Relaxed surfaces of AsTl3Te3 (P213)

Miller indices refer to the conventional cell with roughly a = 9.6 Å. A slab's termination, or an adsorbate's site, needn't be the most stable one. Unless it was free, the lattice is the bulk crystal's, which may come from another functional.

A (100) slab (8 As, 24 Te and 24 Tl atoms), relaxed in r2SCAN+rVV10:
56
Lattice="9.7752 0 0 0 9.7752 0 0 0 32.9418" pbc="T T F"
Te 2.441 5.8 7.231
Tl 4.066 8.831 7.472
Tl 5.791 5.618 7.556
Te 5.162 2.535 8.013
As 7.617 1.967 8.748
Tl 1.634 3.004 8.696
Te 1.242 9.214 9.004
Te 8.523 4.377 9.29
Tl 8.005 7.905 9.544
As 2.092 6.766 9.599
Te 4.617 7.278 10.391
Tl 3.936 0.841 10.755
Te 7.245 0.873 11.129
Tl 5.511 4.119 11.134
Te 2.265 3.783 12.002
Tl 0.582 0.453 12.147
Tl 8.79 3.844 12.516
Te 9.198 7.118 12.494
Tl 3.089 6.724 13.341
As 6.891 7.76 13.614
Te 3.93 0.44 14.001
Te 5.941 5.396 14.294
As 2.906 2.829 14.414
Tl 6.835 1.856 14.62
Te 0.564 2.234 15.419
Tl 1.041 8.717 15.429
Tl 9.32 5.403 15.805
Te 7.589 8.724 15.978
Te 2.701 5.939 16.964
Tl 4.432 9.26 17.137
Te 5.452 2.653 17.523
Tl 5.929 5.945 17.513
Tl 1.948 3.031 18.322
As 7.794 2.059 18.528
Te 1.053 9.267 18.648
Te 8.817 4.447 18.941
As 2.004 6.903 19.328
Tl 7.977 7.938 19.6
Tl 3.902 1.043 20.426
Te 4.311 7.545 20.447
Tl 5.47 4.435 20.795
Te 7.152 1.104 20.939
Tl 0.623 0.769 21.808
Te 2.357 4.015 21.813
Tl 8.823 4.046 22.187
Te 9.504 7.385 22.551
As 6.98 7.897 23.343
Tl 3.118 6.758 23.397
Te 3.635 0.511 23.652
Te 6.129 5.448 23.938
Tl 6.521 1.883 24.246
As 2.729 2.921 24.194
Te 0.275 2.352 24.929
Tl 0.903 9.045 25.386
Tl 8.954 5.832 25.47
Te 7.329 8.862 25.711

A (221) slab (16 As, 48 Te and 48 Tl atoms), relaxed in r2SCAN+rVV10 with the first 64 atoms held:
112
Lattice="13.8242 0 0 6.9121 20.7363 0 0 0 30.2651" pbc="T T F"
Te 5.822 13.544 11.306
Tl 4.865 4.821 11.487
Tl 13.061 15.619 11.64
Te 8.168 9.885 11.701
Tl 13.824 11.99 11.851
Tl 13.824 3.729 11.97
Tl 10.368 19.251 12.055
Te 4.546 8.035 12.224
Tl 16.461 17.886 12.441
As 14.447 7.649 12.487
Te 4.943 1.397 12.611
Tl 6.912 16.383 12.72
Te 9.258 0.768 12.789
Te 8.022 5.943 12.816
Tl 17.28 11.132 12.909
Te 16.025 14.654 12.876
Tl 19.327 19.797 13.117
Te 12.337 6.32 13.349
Tl 11.132 9.859 13.269
Te 10.745 13.19 13.29
As 6.912 8.272 13.369
Te 13.447 18.223 13.717
As 10.368 2.927 13.823
Te 2.578 4.503 13.863
As 2.833 1.889 14.116
Tl 7.731 12.126 14.07
Tl 10.368 16.385 14.082
Te 14.703 9.523 14.327
Te 12.734 2.024 14.564
Tl 4.865 14.037 14.746
Tl 6.148 4.099 14.898
Te 8.168 19.102 14.959
Tl 6.912 0.47 15.109
Tl 13.824 12.945 15.229
Tl 3.456 7.731 15.313
Te 18.371 17.252 15.482
Tl 9.549 6.366 15.7
As 14.447 16.865 15.746
Te 4.943 10.613 15.869
Tl 13.824 4.863 15.978
Te 9.258 9.984 16.047
Te 9.112 3.134 16.134
Te 8.022 15.159 16.074
Tl 17.28 20.348 16.167
Tl 12.415 8.277 16.375
Te 3.833 1.67 16.548
Tl 11.132 19.075 16.527
Te 12.337 15.536 16.608
As 6.912 17.488 16.627
Te 6.535 6.703 16.975
As 10.368 12.143 17.081
Te 16.402 13.719 17.122
Tl 0.819 0.606 17.329
Tl 3.456 4.865 17.34
As 16.657 11.105 17.375
Te 14.703 18.739 17.586
Te 12.734 11.24 17.823
Tl 11.777 2.517 18.004
Te 15.08 7.581 18.217
Tl 6.148 13.315 18.156
Tl 6.912 9.686 18.368
Tl 6.912 1.425 18.487
Tl 17.28 16.947 18.572
Te 11.459 5.731 18.741
Te 13.119 0.083 7.413
Tl 17.381 18.774 7.494
Tl 11.879 16.372 8.206
Te 8.495 0.479 8.569
Tl 6.823 15.4 8.83
Te 11.583 19.67 9.058
As 7.419 19.381 9.152
Te 12.093 13.216 9.398
Te 14.88 17.307 9.538
Tl 3.445 1.797 9.721
Te 16.253 11.996 9.727
Tl 5.383 10.522 9.821
Tl 11.502 1.013 9.997
Te 19.182 18.032 10.173
As 13.964 19.691 10.159
As 17.203 14.264 10.528
Te 13.334 8.988 10.56
Te 9.475 16.074 10.601
Tl 10.468 7.365 10.731
Tl 7.655 2.66 10.821
As 9.919 13.443 10.77
Te 0.97 0.336 11.174
Tl 9.739 15.563 18.757
As 7.505 5.264 18.986
Tl 13.855 14.033 19.078
Te 14.959 3.627 19.204
Tl 10.28 8.989 19.227
Te 9.33 19.02 19.257
Te 18.833 20.011 19.296
Te 9.123 12.358 19.367
Tl 4.458 7.483 19.675
As 13.841 5.921 19.838
Te 3.749 10.848 19.8
Tl 12.408 17.664 19.769
Te 5.34 3.956 19.855
As 3.368 0.559 20.24
Te 9.377 2.325 20.328
Tl 14.521 9.848 20.378
Te 7.888 7.035 20.833
As 16.807 20.481 20.946
Te 12.63 20.563 21.132
Tl 12.779 1.981 21.47
Tl 10.445 5.118 21.695
Tl 6.822 18.951 21.834
Tl 2.648 3.982 21.951
Te 1.933 0.822 22.415
Tl 6.881 2.607 22.363
Te 18.051 20.55 23.178

A (201) slab (12 As, 36 Te and 36 Tl atoms), relaxed in r2SCAN+rVV10 with the first 30 atoms held:
84
Lattice="9.7752 0 0 0 21.858 0 0 0 27.1206" pbc="T T F"
As 6.891 1.684 11.177
As 2.003 11.431 11.572
Tl 5.428 8.502 11.743
Te 1.038 13.83 12.095
Tl 7.911 12.281 12.152
Tl 9.235 20.397 12.226
Te 5.392 17.169 12.376
Te 3.85 3.803 12.546
Te 2.28 7.589 12.454
Te 4.383 11.54 12.705
Tl 8.779 7.407 12.913
As 7.772 16.196 12.969
Tl 0.996 1.74 13.317
Tl 1.865 17.17 13.301
Te 2.608 20.375 13.383
Te 7.495 1.483 13.738
Tl 6.752 4.688 13.819
Tl 5.884 20.118 13.804
As 2.884 5.662 14.152
Tl 3.891 14.451 14.208
Te 9.271 10.318 14.415
Te 8.737 18.055 14.574
Te 0.504 4.689 14.745
Te 7.168 14.269 14.666
Tl 4.348 1.461 14.895
Te 5.925 8.028 15.025
Tl 3.023 9.577 14.969
Tl 0.54 13.356 15.378
As 6.891 10.427 15.549
As 2.003 20.174 15.943
Tl 5.283 21.494 7.534
Te 1.044 4.961 7.717
As 1.805 2.543 7.82
Tl 7.807 3.613 7.817
Tl 8.913 11.751 7.953
Te 5.224 8.354 8.121
Te 4.322 2.672 8.256
Te 3.719 16.891 8.269
Te 2.304 20.712 8.288
Tl 8.795 20.278 8.469
As 7.602 7.525 8.651
Te 2.367 11.653 8.992
Tl 0.796 14.946 8.975
Tl 1.754 8.367 9.159
Te 7.383 14.278 9.41
Tl 6.715 17.395 9.357
Tl 5.621 11.32 9.514
Tl 3.925 5.639 9.686
Te 9.268 1.516 9.915
As 2.849 18.708 9.889
Te 7.152 5.522 10.345
Te 8.604 9.412 10.261
Te 0.346 17.881 10.363
Tl 4.349 14.575 10.519
Tl 3.156 0.787 10.742
Te 6.107 21.062 10.659
Tl 0.536 4.553 10.967
Tl 5.424 17.305 16.154
Tl 8.044 21.071 16.378
Te 1.22 0.796 16.461
Tl 9.236 7.283 16.602
Te 5.234 3.976 16.758
Te 2.265 16.336 16.775
Te 3.716 12.446 16.86
As 7.736 3.15 17.231
Te 4.381 20.342 17.205
Tl 8.813 16.219 17.434
Tl 0.734 10.538 17.606
Te 2.495 7.58 17.711
Tl 1.827 4.463 17.763
Tl 6.642 13.491 17.962
Tl 5.684 6.912 18.146
Te 7.255 10.205 18.129
As 2.715 14.333 18.47
Tl 3.907 1.58 18.652
Te 7.192 1.146 18.833
Te 8.607 4.967 18.851
Te 9.21 19.186 18.865
Te 0.336 13.504 19
Tl 4.026 10.107 19.168
Tl 2.919 18.245 19.304
As 6.693 19.315 19.301
Te 5.932 16.897 19.404
Tl 0.395 0.364 19.586

A (302) slab (16 As, 48 Te and 48 Tl atoms), relaxed in r2SCAN+rVV10 with the first 50 atoms held:
112
Lattice="9.7752 0 0 0 35.2449 0 0 0 26.0471" pbc="T T F"
Tl 1.865 20.459 10.83
Tl 5.428 33.74 10.919
As 2.003 1.422 11.112
Te 9.271 13.522 11.085
Te 3.85 28.977 11.134
Te 2.608 23.628 11.308
Te 5.925 11.173 11.406
Tl 3.891 17.648 11.392
Tl 3.023 12.717 11.543
Te 2.28 32.746 11.512
Tl 0.996 26.835 11.642
Tl 5.884 23.321 11.694
Tl 7.911 2.194 11.793
Te 7.168 17.41 11.824
Te 1.038 3.738 11.93
Tl 8.779 32.508 11.944
Te 7.495 26.528 12.028
As 6.891 13.489 12.224
Te 8.737 21.179 12.202
Te 4.383 1.39 12.251
Tl 0.54 16.417 12.417
Tl 6.752 29.697 12.506
Te 5.392 7.016 12.622
Tl 9.235 10.238 12.874
As 2.884 30.623 12.957
As 7.772 5.978 13.09
Tl 4.348 26.363 13.173
Te 0.504 29.584 13.425
Tl 1.865 6.903 13.541
Tl 5.428 20.184 13.63
Te 3.85 15.422 13.845
As 2.003 23.111 13.824
Te 9.271 35.211 13.796
Te 2.608 10.073 14.019
Tl 3.891 4.093 14.103
Te 5.925 32.863 14.117
Te 2.28 19.19 14.223
Tl 3.023 34.406 14.254
Tl 5.884 9.765 14.405
Tl 0.996 13.279 14.353
Te 7.168 3.854 14.535
Tl 7.911 23.883 14.504
Te 1.038 25.427 14.641
Te 7.495 12.972 14.739
Tl 8.779 18.952 14.655
Te 8.737 7.623 14.913
As 6.891 35.178 14.935
Te 4.383 23.079 14.962
Tl 0.54 2.861 15.128
Tl 6.752 16.142 15.218
Te 5.055 34.053 7.475
Tl 8.848 2.268 7.623
As 7.466 33.144 7.777
Tl 5.284 12.027 8.34
Tl 1.612 33.954 8.363
Te 3.751 7.302 8.507
Te 9.367 27.087 8.478
Tl 3.821 31.165 8.537
Te 2.314 1.915 8.562
Te 6.009 24.755 8.673
As 1.831 14.867 8.822
Te 2.281 11.081 8.85
Tl 0.826 5.261 8.991
Tl 5.574 1.642 9.084
Tl 7.82 15.774 9.125
Te 1.004 17.224 9.119
Tl 8.779 10.723 9.223
Tl 3.209 26.185 9.172
Te 6.967 30.99 9.191
Te 7.413 4.605 9.431
Te 4.301 14.941 9.431
As 6.953 27.065 9.478
Te 8.531 34.845 9.574
Tl 6.729 7.715 9.666
Tl 0.386 29.975 9.727
Te 5.273 20.563 10.122
Tl 8.988 24.083 10.114
As 2.858 8.958 10.283
Tl 4.342 4.719 10.449
As 7.66 19.598 10.407
Te 0.385 8.022 10.692
Te 5.273 28.579 15.355
As 2.772 17.002 15.64
Tl 9.23 31.882 15.598
As 7.746 27.643 15.765
Tl 4.1 12.517 15.933
Te 0.385 16.038 15.925
Tl 5.274 6.625 16.32
Tl 1.841 28.885 16.381
Te 3.643 1.756 16.473
As 2.065 9.536 16.569
Te 9.189 21.66 16.616
Te 2.525 31.996 16.616
Tl 3.891 25.877 16.824
Te 2.079 5.61 16.856
Tl 8.097 10.415 16.875
Te 5.891 19.376 16.928
Tl 2.933 20.827 16.922
Tl 0.687 34.959 16.964
Tl 5.714 31.339 17.056
As 6.718 21.734 17.225
Te 7.169 25.519 17.197
Te 1.122 11.845 17.374
Tl 8.709 5.436 17.51
Te 8.638 29.299 17.54
Te 7.202 34.685 17.485
Te 4.479 9.513 17.569
Tl 6.499 2.647 17.684
Tl 0.396 24.574 17.707
As 2.579 3.457 18.27
Tl 3.96 34.332 18.425
Te 0.167 2.548 18.572

A (210) slab (12 As, 36 Te and 36 Tl atoms), relaxed in r2SCAN+rVV10 with the first 28 atoms held:
84
Lattice="9.7752 0 0 0 21.858 0 0 0 26.6237" pbc="T T F"
Tl 3.891 5.708 11.572
As 7.772 7.847 11.628
Te 5.392 8.981 11.737
Te 7.168 5.287 11.829
Tl 0.54 4.13 11.851
Tl 0.996 0.446 11.975
As 2.003 17.988 12.022
Te 7.495 21.845 12.158
Tl 1.865 8.427 12.478
Te 3.85 2.558 12.597
Te 5.925 13.194 12.743
Te 4.383 17.395 12.994
Tl 7.911 18.32 12.996
Tl 4.348 21.133 13.07
Tl 9.235 11.653 13.553
Tl 3.023 14.467 13.628
Te 9.271 15.392 13.63
Te 1.038 19.593 13.88
Te 8.737 8.371 14.027
Tl 6.752 2.502 14.146
Te 2.608 10.942 14.466
Tl 5.884 10.483 14.648
As 6.891 14.799 14.602
Te 2.28 5.642 14.795
Tl 5.428 6.799 14.773
Te 0.504 1.948 14.887
As 2.884 3.082 14.996
Tl 8.779 5.221 15.052
Tl 4.082 14.542 7.002
As 7.639 16.662 7.365
Te 5.22 17.622 7.526
Tl 0.592 9.035 7.592
Te 7.173 14.099 7.566
Tl 0.786 12.827 7.819
Te 7.334 8.587 7.972
Te 3.863 11.307 8.13
Tl 1.744 17.129 8.091
As 1.56 4.501 8.246
Te 6.227 0.327 8.359
Tl 7.59 5.43 8.541
Te 4.069 4.224 8.656
Tl 4.335 8.038 8.717
Te 9.565 2.327 9.009
Tl 3.257 1.221 9.436
Tl 9.052 20.606 9.35
Te 0.812 6.514 9.661
Tl 6.815 11.154 9.678
Te 8.741 17.234 9.745
Te 2.531 19.647 10.033
As 7.13 1.806 10.249
Te 2.331 14.541 10.203
Tl 5.774 19.338 10.192
Tl 5.548 15.649 10.341
Te 0.597 10.786 10.456
As 3 11.947 10.48
Tl 8.705 14.02 10.726
Tl 3.817 18.767 15.898
As 7.887 20.84 16.144
Te 5.484 0.143 16.167
Tl 0.66 17.138 16.282
As 2.242 9.123 16.375
Tl 0.886 13.449 16.432
Te 7.219 18.246 16.42
Te 7.418 13.14 16.591
Te 3.853 15.553 16.879
Tl 1.927 21.633 16.945
Te 5.7 4.415 16.962
Tl 8.144 9.708 17.187
Tl 4.164 12.181 17.274
Te 4.678 8.602 17.615
Tl 9.223 2.891 17.907
Te 8.957 6.705 17.968
Tl 2.702 5.499 18.082
Te 1.339 10.602 18.264
As 6.448 6.428 18.378
Tl 6.632 15.658 18.532
Te 8.751 21.48 18.494
Te 2.446 2.342 18.651
Tl 5.674 19.96 18.805
Tl 5.479 1.894 19.032
Te 0.332 15.165 19.097
Te 2.285 18.688 19.058
As 2.751 16.125 19.259
Tl 8.969 18.245 19.622
